Relaxed structures from a DFT study of La on Hf's site in HfO2 (Pca21)

They can include metastable forms and reference structures, such as a clean host or a free molecule. Learned potentials proposed many of the starting structures, and made any amorphous part.

A periodic cell (Hf47LaO96, charge -1), relaxed in HSE06:
144
Lattice="-5.245 -10.0681 5.0615 -5.245 5.0341 -10.1229 5.245 -5.0341 -10.1229" pbc="T T T"
Hf -0.168 -1.206 -17.674
O -1.393 -4.835 -16.454
O -1.402 0.201 -16.4
O -0.708 -2.174 -15.87
Hf -2.427 -6.19 -15.183
Hf 0.178 -3.871 -15.184
Hf -2.455 -1.171 -15.162
O -3.853 -5.234 -13.924
O -1.215 -4.828 -13.91
O -3.838 -0.185 -13.912
O -1.22 0.196 -13.894
O -1.905 -7.213 -13.379
O -4.546 -2.872 -13.361
O 0.688 -2.868 -13.373
O -1.931 -2.163 -13.348
O -4.474 -7.864 -13.075
Hf 2.428 -3.864 -12.659
Hf -2.777 -8.901 -12.598
Hf -5.435 -6.184 -12.613
Hf -0.18 -6.212 -12.65
Hf -2.801 -3.865 -12.649
Hf -0.174 -1.171 -12.648
Hf -2.792 1.181 -12.628
O 3.707 -4.984 -11.453
O -1.388 -9.892 -11.381
O -4.03 -5.223 -11.373
O 1.162 -5.214 -11.381
O -1.426 -4.847 -11.386
O -4.029 -0.201 -11.385
O -1.402 0.188 -11.378
O -4.033 -10.269 -11.34
O -5.943 -2.178 -10.856
O -5.956 -7.177 -10.797
O -0.706 -7.207 -10.839
O -3.324 -2.869 -10.831
O 1.93 -2.863 -10.842
O -0.7 -2.166 -10.836
O -3.306 2.128 -10.789
O -3.271 -7.948 -10.703
Hf -2.467 -11.244 -10.118
Hf -5.081 -8.886 -10.11
Hf 0.171 -8.9 -10.136
Hf 2.756 -6.253 -10.093
Hf -2.452 -6.204 -10.102
Hf -5.074 -3.855 -10.109
Hf 0.166 -3.857 -10.119
Hf -2.449 -1.176 -10.118
Hf -5.072 1.168 -10.107
O -1.242 -9.853 -8.879
O -3.844 -5.223 -8.851
O 1.362 -5.238 -8.854
O -6.461 -4.847 -8.855
O -1.223 -4.834 -8.855
O -3.832 -0.207 -8.853
O -6.454 0.162 -8.86
O -1.214 0.183 -8.857
O -3.856 -10.266 -8.835
O 3.897 -4.983 -8.74
O -1.933 -12.244 -8.342
O -4.573 -7.894 -8.28
O 0.695 -7.897 -8.319
O 3.34 -7.29 -8.31
O -7.182 -7.19 -8.284
O -1.924 -7.166 -8.268
O -4.53 -2.868 -8.307
O 0.724 -2.858 -8.309
O -7.13 -2.187 -8.344
O -1.909 -2.173 -8.308
O -4.548 2.138 -8.281
Hf -0.189 -11.198 -7.638
Hf -2.816 -8.863 -7.606
Hf 2.442 -8.916 -7.584
Hf -5.421 -6.194 -7.576
Hf -0.168 -6.204 -7.582
Hf -8.029 -3.863 -7.594
Hf -2.786 -3.862 -7.586
Hf 2.449 -3.88 -7.587
Hf -5.403 -1.18 -7.588
Hf -0.163 -1.171 -7.591
Hf -2.787 1.169 -7.592
O -9.162 -5.337 -6.39
O -4.034 -10.243 -6.32
O 1.206 -10.23 -6.343
O -1.422 -9.729 -6.344
O -4.014 -5.22 -6.327
O 1.226 -5.217 -6.321
O -6.611 -4.811 -6.319
O -1.393 -4.827 -6.326
O -4.012 -0.193 -6.326
O -1.399 0.189 -6.329
O -0.79 -12.001 -5.899
O -8.445 -2.781 -5.876
O -3.343 -7.878 -5.77
O 1.917 -7.891 -5.773
O -5.956 -7.192 -5.774
O -3.307 -2.87 -5.778
O 1.923 -2.855 -5.779
O -0.69 -2.165 -5.781
O -5.884 -2.128 -5.754
O -3.331 2.165 -5.78
O -0.679 -7.159 -5.742
Hf -2.47 -11.18 -5.092
Hf -5.085 -8.876 -5.052
Hf 0.158 -8.89 -5.068
Hf -7.705 -6.193 -5.055
Hf -2.445 -6.202 -5.062
Hf -5.07 -3.852 -5.056
Hf 0.175 -3.854 -5.052
Hf -2.441 -1.179 -5.058
La 0.071 -13.845 -5.023
O -3.85 -10.248 -3.784
O -1.243 -9.867 -3.798
O -3.831 -5.221 -3.803
O -6.446 -4.85 -3.794
O -1.209 -4.846 -3.798
O -3.842 -0.2 -3.796
O -1.217 0.189 -3.802
O -9.027 -5.292 -3.692
O -1.849 -12.304 -3.335
O -1.904 -2.2 -3.278
O -4.537 -7.895 -3.247
O -7.141 -7.23 -3.24
O -1.924 -7.194 -3.241
O -4.534 -2.867 -3.235
O 0.707 -2.869 -3.238
Hf -2.8 -8.884 -2.524
Hf -5.418 -6.212 -2.529
Hf -0.167 -6.209 -2.533
Hf -2.788 -3.871 -2.54
Hf -0.173 -1.182 -2.516
O -4.03 -10.252 -1.271
O -1.418 -9.874 -1.257
O -4.023 -5.234 -1.277
O -1.401 -4.848 -1.269
O -3.329 -7.897 -0.713
O -5.951 -7.199 -0.712
O -3.334 -2.884 -0.733
O -0.694 -2.183 -0.698
Hf -2.466 -11.238 0.022
Hf -5.081 -8.891 0.008
Hf -2.438 -6.213 -0.002
O -3.856 -10.241 1.24
O -3.834 -5.216 1.241
O -4.551 -7.889 1.827

A periodic cell (Hf47LaO96, charge -1), relaxed in DD-r2SCAN (21.2% exact exchange):
144
Lattice="-5.2256 -10.0338 5.043 -5.2256 5.0169 -10.086 5.2256 -5.0169 -10.086" pbc="T T T"
Hf -0.168 -1.201 -17.614
O -1.38 -4.814 -16.399
O -1.39 0.204 -16.346
O -0.699 -2.16 -15.803
Hf -2.42 -6.166 -15.132
Hf 0.176 -3.86 -15.133
Hf -2.447 -1.166 -15.111
O -3.849 -5.227 -13.876
O -1.22 -4.807 -13.864
O -3.832 -0.191 -13.865
O -1.224 0.201 -13.849
O -1.908 -7.182 -13.321
O -4.537 -2.873 -13.303
O 0.677 -2.867 -13.315
O -1.932 -2.149 -13.291
O -4.47 -7.851 -13.006
Hf -2.766 -8.875 -12.556
Hf -5.415 -6.162 -12.57
Hf -0.181 -6.19 -12.607
Hf -2.791 -3.855 -12.607
Hf 2.418 -3.855 -12.618
Hf -0.174 -1.165 -12.607
Hf -2.782 1.173 -12.586
O 3.694 -4.969 -11.419
O -4.011 -10.242 -11.303
O -1.376 -9.855 -11.344
O -4.008 -5.212 -11.336
O 1.163 -5.202 -11.343
O -1.414 -4.826 -11.348
O -4.007 -0.207 -11.348
O -1.39 0.192 -11.341
O -0.698 -7.176 -10.79
O -3.306 -2.868 -10.783
O 1.934 -2.862 -10.793
O -5.915 -2.164 -10.807
O -0.69 -2.152 -10.788
O -3.251 -7.93 -10.652
O -5.929 -7.144 -10.745
O -3.287 2.112 -10.74
Hf -2.46 -11.205 -10.083
Hf -5.063 -8.857 -10.08
Hf 0.169 -8.873 -10.103
Hf -2.444 -6.182 -10.068
Hf 2.743 -6.232 -10.06
Hf -5.057 -3.845 -10.076
Hf 0.165 -3.847 -10.085
Hf -2.441 -1.171 -10.085
Hf -5.055 1.161 -10.073
O -1.246 -9.815 -8.852
O -3.851 -10.238 -8.808
O -3.838 -5.212 -8.823
O 1.348 -5.227 -8.825
O -6.447 -4.826 -8.828
O -1.226 -4.813 -8.827
O -3.826 -0.214 -8.825
O -6.438 0.167 -8.832
O -1.219 0.187 -8.83
O 3.874 -4.964 -8.713
O -1.933 -12.194 -8.299
O 0.685 -7.879 -8.28
O 3.32 -7.259 -8.27
O -4.521 -2.867 -8.268
O 0.714 -2.856 -8.271
O -7.111 -2.173 -8.305
O -1.909 -2.159 -8.269
O -4.565 -7.875 -8.242
O -7.164 -7.159 -8.245
O -1.925 -7.134 -8.227
O -4.538 2.121 -8.241
Hf -0.189 -11.156 -7.614
Hf 2.434 -8.89 -7.561
Hf -2.806 -8.836 -7.585
Hf -5.401 -6.172 -7.553
Hf -0.168 -6.183 -7.556
Hf -8 -3.853 -7.569
Hf -2.776 -3.852 -7.562
Hf 2.439 -3.869 -7.562
Hf -5.383 -1.175 -7.564
Hf -0.163 -1.166 -7.566
Hf -2.777 1.161 -7.568
O -9.122 -5.327 -6.372
O -4.014 -10.213 -6.303
O 1.211 -10.202 -6.324
O -1.41 -9.687 -6.33
O -3.993 -5.209 -6.308
O 1.228 -5.206 -6.302
O -6.58 -4.791 -6.301
O -1.381 -4.807 -6.307
O -3.989 -0.199 -6.308
O -1.387 0.193 -6.31
O -0.774 -11.939 -5.864
O -8.401 -2.782 -5.844
O -0.683 -2.152 -5.752
O -3.326 -7.86 -5.74
O 1.916 -7.873 -5.742
O -5.928 -7.161 -5.744
O -0.671 -7.129 -5.71
O -3.29 -2.869 -5.749
O 1.92 -2.854 -5.749
O -5.855 -2.112 -5.722
O -3.312 2.148 -5.748
Hf -2.464 -11.139 -5.077
Hf 0.157 -8.864 -5.053
La 0.066 -13.796 -5.011
Hf -5.068 -8.849 -5.038
Hf -7.677 -6.173 -5.039
Hf -2.438 -6.181 -5.048
Hf -5.053 -3.842 -5.041
Hf 0.172 -3.844 -5.037
Hf -2.434 -1.174 -5.045
O -3.844 -10.219 -3.774
O -1.249 -9.827 -3.788
O -3.826 -5.21 -3.794
O -6.431 -4.83 -3.784
O -1.214 -4.826 -3.789
O -3.837 -0.207 -3.787
O -1.223 0.194 -3.794
O -9.001 -5.283 -3.683
O -1.848 -12.256 -3.316
O -1.904 -2.188 -3.26
O -4.527 -7.877 -3.226
O -7.12 -7.2 -3.218
O -1.925 -7.162 -3.218
O -4.525 -2.867 -3.214
O 0.697 -2.869 -3.217
Hf -2.79 -8.856 -2.518
Hf -5.397 -6.19 -2.524
Hf -0.167 -6.188 -2.528
Hf -2.778 -3.862 -2.535
Hf -0.174 -1.178 -2.512
O -4.008 -10.224 -1.27
O -1.406 -9.835 -1.257
O -4.001 -5.224 -1.276
O -1.389 -4.827 -1.269
O -3.311 -7.88 -0.7
O -5.922 -7.168 -0.697
O -3.316 -2.884 -0.722
O -0.686 -2.17 -0.686
Hf -2.459 -11.198 0.019
Hf -5.064 -8.864 0.005
Hf -2.43 -6.191 -0.007
O -3.852 -10.213 1.232
O -3.829 -5.205 1.232
O -4.543 -7.871 1.835

A periodic cell (Hf47LaO96, charge -1), relaxed in r2SCAN:
144
Lattice="-5.2462 -10.0603 5.0588 -5.2462 5.0301 -10.1176 5.2462 -5.0301 -10.1176" pbc="T T T"
Hf -0.169 -1.205 -17.67
O -1.389 -4.825 -16.448
O -1.4 0.207 -16.395
O -0.7 -2.166 -15.852
Hf -2.43 -6.182 -15.181
Hf 0.177 -3.871 -15.182
Hf -2.456 -1.169 -15.161
O -3.861 -5.242 -13.917
O -1.221 -4.818 -13.905
O -3.842 -0.193 -13.907
O -1.225 0.203 -13.89
O -1.917 -7.202 -13.363
O 0.678 -2.875 -13.356
O -4.556 -2.879 -13.344
O -1.94 -2.156 -13.332
O -4.488 -7.869 -13.046
Hf 2.427 -3.865 -12.659
Hf -2.777 -8.898 -12.597
Hf -5.438 -6.177 -12.61
Hf -0.182 -6.207 -12.649
Hf -2.803 -3.866 -12.649
Hf -0.175 -1.169 -12.648
Hf -2.793 1.177 -12.627
O 3.704 -4.982 -11.453
O -1.386 -9.879 -11.378
O -4.027 -5.228 -11.369
O 1.163 -5.218 -11.376
O -1.424 -4.837 -11.382
O -4.027 -0.21 -11.382
O -1.4 0.194 -11.375
O -4.031 -10.27 -11.337
O -5.951 -7.164 -10.778
O -0.699 -7.196 -10.824
O -3.317 -2.875 -10.816
O 1.944 -2.869 -10.826
O -5.937 -2.17 -10.841
O -0.691 -2.158 -10.821
O -3.298 2.117 -10.772
O -3.263 -7.95 -10.684
Hf -2.469 -11.235 -10.118
Hf -5.083 -8.881 -10.113
Hf 0.17 -8.897 -10.137
Hf -2.453 -6.198 -10.102
Hf 2.753 -6.249 -10.092
Hf -5.076 -3.855 -10.11
Hf 0.166 -3.857 -10.119
Hf -2.45 -1.174 -10.119
Hf -5.074 1.164 -10.107
O -1.248 -9.839 -8.878
O 1.358 -5.242 -8.851
O -6.468 -4.837 -8.854
O -1.226 -4.825 -8.853
O -3.837 -0.217 -8.85
O -6.459 0.169 -8.858
O -1.219 0.189 -8.856
O -3.862 -10.267 -8.834
O -3.849 -5.228 -8.849
O 3.894 -4.976 -8.737
O -1.942 -12.227 -8.325
O -4.584 -7.895 -8.267
O 0.686 -7.899 -8.306
O 3.331 -7.279 -8.294
O -7.194 -7.179 -8.27
O -1.933 -7.154 -8.252
O -4.541 -2.874 -8.294
O 0.715 -2.863 -8.296
O -7.141 -2.179 -8.331
O -1.918 -2.166 -8.295
O -4.557 2.128 -8.267
Hf -0.19 -11.187 -7.641
Hf -2.818 -8.859 -7.611
Hf 2.442 -8.915 -7.586
Hf -5.423 -6.187 -7.578
Hf -0.169 -6.2 -7.582
Hf -8.032 -3.864 -7.597
Hf -2.787 -3.862 -7.588
Hf 2.448 -3.879 -7.588
Hf -5.405 -1.178 -7.589
Hf -0.164 -1.169 -7.593
Hf -2.788 1.164 -7.594
O -9.16 -5.346 -6.391
O -4.033 -10.242 -6.321
O 1.211 -10.23 -6.342
O -1.421 -9.709 -6.347
O -4.013 -5.224 -6.326
O 1.228 -5.221 -6.32
O -6.61 -4.801 -6.32
O -1.391 -4.817 -6.325
O -4.009 -0.201 -6.326
O -1.396 0.196 -6.328
O -0.776 -11.971 -5.883
O -8.435 -2.788 -5.864
O -3.338 -7.879 -5.757
O 1.925 -7.893 -5.759
O -5.95 -7.18 -5.761
O -3.302 -2.875 -5.767
O 1.93 -2.861 -5.766
O -0.683 -2.158 -5.77
O -3.324 2.154 -5.765
O -0.672 -7.148 -5.727
O -5.878 -2.12 -5.741
Hf -2.473 -11.168 -5.096
Hf -5.087 -8.872 -5.056
Hf 0.157 -8.887 -5.071
Hf -7.707 -6.188 -5.059
Hf -2.447 -6.197 -5.066
Hf -5.073 -3.852 -5.06
Hf 0.173 -3.854 -5.055
Hf -2.443 -1.177 -5.062
La 0.067 -13.834 -5.028
O -3.855 -10.248 -3.784
O -1.25 -9.851 -3.8
O -3.837 -5.226 -3.804
O -6.452 -4.841 -3.795
O -1.214 -4.837 -3.799
O -3.848 -0.21 -3.796
O -1.223 0.197 -3.803
O -9.033 -5.297 -3.694
O -1.857 -12.289 -3.325
O -1.913 -2.194 -3.269
O -4.547 -7.897 -3.235
O -7.151 -7.219 -3.226
O -1.935 -7.182 -3.228
O -4.545 -2.873 -3.223
O 0.697 -2.876 -3.226
Hf -2.802 -8.879 -2.529
Hf -5.42 -6.206 -2.534
Hf -0.168 -6.204 -2.538
Hf -2.789 -3.872 -2.545
Hf -0.175 -1.18 -2.521
O -4.028 -10.253 -1.273
O -1.416 -9.86 -1.26
O -4.021 -5.24 -1.279
O -1.398 -4.837 -1.271
O -3.322 -7.9 -0.701
O -5.944 -7.187 -0.699
O -3.327 -2.891 -0.724
O -0.686 -2.175 -0.686
Hf -2.468 -11.228 0.017
Hf -5.083 -8.888 0.002
Hf -2.438 -6.208 -0.009
O -3.863 -10.241 1.237
O -3.839 -5.221 1.237
O -4.563 -7.892 1.841
